Relaxed surfaces of ZnFe2Rh3 (P-3m1)

Miller indices refer to the conventional cell with roughly a = 4.2 Å, c = 5.2 Å. A slab's termination, or an adsorbate's site, needn't be the most stable one. Unless it was free, the lattice is the bulk crystal's, which may come from another functional.

A (10-12) slab (10 Fe, 15 Rh and 5 Zn atoms, net moment 45.9 μB), relaxed in r2SCAN:
30
Lattice="4.2158 0 0 0 8.9625 0 0 0 22.8777" pbc="T T F"
Zn 0 3.021 7.099
Fe 0 6.009 7.187
Fe 0 0.05 7.271
Rh 2.108 1.525 7.28
Rh 2.108 4.542 7.308
Rh 2.108 7.485 7.298
Zn 2.108 0.041 9.348
Rh 0 1.562 9.35
Fe 2.108 3.004 9.281
Rh 0 4.513 9.306
Fe 2.108 6.035 9.343
Rh 0 7.483 9.29
Fe 0 0.027 11.412
Rh 2.108 1.546 11.439
Rh 2.108 4.51 11.402
Zn 0 6.027 11.439
Fe 0 3.064 11.465
Rh 2.108 7.544 11.475
Rh 0 1.529 13.528
Zn 2.108 3.051 13.53
Fe 2.108 6.018 13.534
Fe 2.108 0.087 13.596
Rh 0 4.571 13.588
Rh 0 7.541 13.572
Rh 2.108 1.566 15.598
Fe 0 3.042 15.607
Rh 2.108 4.568 15.58
Rh 2.108 7.512 15.569
Fe 0 6.045 15.691
Zn 0 0.07 15.779

A (11-20) slab (10 Fe, 15 Rh and 5 Zn atoms, net moment 45.8 μB), relaxed in r2SCAN:
30
Lattice="5.1969 0 0 0 7.302 0 0 0 22.7716" pbc="T T F"
Zn 0 0 7.05
Rh 0.936 2.441 7.244
Fe 3.515 2.436 7.19
Fe 1.682 4.866 7.19
Rh 4.261 4.861 7.244
Rh 2.598 0 7.267
Fe 1.689 1.21 9.267
Rh 4.307 1.211 9.268
Zn 0 3.651 9.293
Rh 2.598 3.651 9.278
Rh 0.89 6.091 9.268
Fe 3.508 6.092 9.267
Zn 0 0 11.386
Rh 2.598 0 11.386
Rh 0.916 2.434 11.386
Fe 3.512 2.422 11.386
Fe 1.685 4.88 11.386
Rh 4.28 4.868 11.386
Fe 1.689 1.21 13.505
Rh 4.307 1.211 13.504
Zn 0 3.651 13.479
Rh 2.598 3.651 13.493
Rh 0.89 6.091 13.504
Fe 3.508 6.092 13.505
Rh 2.598 0 15.505
Rh 0.936 2.441 15.527
Rh 4.261 4.861 15.527
Fe 3.515 2.436 15.581
Fe 1.682 4.866 15.581
Zn 0 0 15.722

A (0001) slab (8 Fe, 12 Rh and 4 Zn atoms, net moment 37.2 μB), relaxed in r2SCAN:
24
Lattice="4.2158 0 0 0 7.302 0 0 0 24.7338" pbc="T T F"
Zn 0 0.005 7.29
Rh 2.108 1.2 8.176
Rh 0 4.887 8.189
Fe 2.108 6.094 8.845
Fe 0 2.421 8.872
Rh 2.108 3.652 9.711
Rh 0 7.296 9.824
Fe 2.108 1.226 10.677
Fe 0 4.858 10.666
Rh 0 2.427 11.45
Rh 2.108 6.09 11.466
Zn 2.108 3.656 12.326
Zn 0 7.297 12.407
Rh 2.108 1.224 13.283
Rh 0 4.863 13.268
Fe 0 2.425 14.057
Fe 2.108 6.095 14.068
Rh 2.108 3.657 14.91
Rh 0 -0.001 15.023
Fe 2.108 1.23 15.862
Fe 0 4.859 15.889
Rh 2.108 6.066 16.545
Rh 0 2.451 16.558
Zn 2.108 3.646 17.444

A (10-10) slab (6 Fe, 9 Rh and 3 Zn atoms, net moment 27.6 μB), relaxed in r2SCAN with the first 6 atoms held:
18
Lattice="4.2158 0 0 0 5.1969 0 0 0 24.076" pbc="T T F"
Zn 2.108 0 10.821
Rh 2.108 2.598 10.821
Fe 0 1.69 12.038
Rh 0 4.289 12.038
Rh 2.108 0.908 13.255
Fe 2.108 3.507 13.255
Zn 0 0.042 7.186
Rh 0 2.629 7.315
Fe 2.108 1.691 8.335
Rh 2.108 4.336 8.408
Rh 0 0.906 9.623
Fe 0 3.512 9.589
Zn 0 5.173 14.448
Rh 0 2.586 14.46
Fe 2.108 1.71 15.744
Rh 2.108 4.267 15.737
Rh 0 0.89 16.782
Fe 0 3.413 16.823

A (10-13) slab (28 Fe, 42 Rh and 14 Zn atoms, net moment 128.7 μB), relaxed in r2SCAN:
84
Lattice="8.4316 0 0 2.1079 12.1233 0 0 0 25.2954" pbc="T T F"
Zn 8.429 0.045 7.269
Rh 2.072 1.566 7.59
Rh 6.357 1.565 7.593
Fe 4.215 3.021 7.719
Fe 8.43 2.99 7.717
Rh 2.11 4.421 8.066
Rh 6.319 4.42 8.068
Fe 4.215 5.913 8.286
Fe 8.43 5.904 8.288
Rh 2.106 7.355 8.542
Rh 6.324 7.352 8.549
Zn 4.207 8.854 8.611
Zn 8.438 8.858 8.62
Rh 2.106 10.325 9.065
Rh 6.323 10.305 9.096
Fe 4.214 11.733 9.178
Fe 8.431 11.734 9.185
Rh 4.215 1.097 9.455
Rh 8.43 1.129 9.554
Fe 2.115 2.607 9.828
Fe 6.315 2.605 9.833
Rh 4.214 4.05 10.021
Rh 8.431 4.052 10.034
Zn 2.106 5.535 10.339
Zn 6.324 5.53 10.344
Rh 4.216 7.023 10.593
Rh 8.43 7.023 10.594
Fe 2.107 8.446 10.768
Fe 6.324 8.453 10.77
Rh 4.211 9.925 11.059
Rh 8.435 9.927 11.07
Fe 6.325 11.432 11.345
Fe 2.107 11.42 11.368
Rh 2.107 0.728 11.553
Rh 6.325 0.728 11.565
Zn 4.216 2.213 11.854
Zn 8.431 2.231 11.892
Rh 2.112 3.714 12.179
Rh 6.319 3.708 12.182
Fe 8.43 5.15 12.367
Fe 4.217 5.153 12.366
Rh 2.108 6.64 12.648
Rh 6.324 6.64 12.648
Fe 4.217 8.131 12.928
Fe 8.43 8.128 12.93
Rh 2.104 9.567 13.117
Rh 6.328 9.572 13.114
Zn 4.216 11.05 13.404
Zn 8.432 11.068 13.442
Rh 4.214 0.429 13.73
Rh 8.433 0.429 13.742
Fe 2.109 1.86 13.927
Fe 6.323 1.849 13.95
Rh 4.212 3.353 14.225
Rh 8.436 3.356 14.236
Fe 2.109 4.834 14.527
Fe 6.323 4.827 14.525
Rh 4.218 6.257 14.701
Rh 8.431 6.258 14.702
Zn 2.109 7.745 14.956
Zn 6.324 7.75 14.952
Rh 4.216 9.228 15.262
Rh 8.433 9.23 15.275
Fe 2.101 10.673 15.467
Fe 6.332 10.676 15.462
Rh 2.109 0.028 15.741
Rh 6.324 0.06 15.84
Fe 4.216 1.546 16.111
Fe 8.433 1.548 16.117
Rh 2.11 2.955 16.231
Rh 6.324 2.975 16.199
Zn 4.209 4.422 16.675
Zn 8.441 4.426 16.684
Rh 6.323 5.929 16.746
Rh 2.11 5.925 16.754
Fe 4.217 7.377 17.007
Fe 8.433 7.368 17.01
Rh 2.106 8.86 17.229
Rh 6.328 8.861 17.227
Fe 4.217 10.29 17.579
Fe 8.433 10.26 17.577
Rh 2.144 11.714 17.705
Rh 6.29 11.715 17.702
Zn 2.11 1.112 18.026
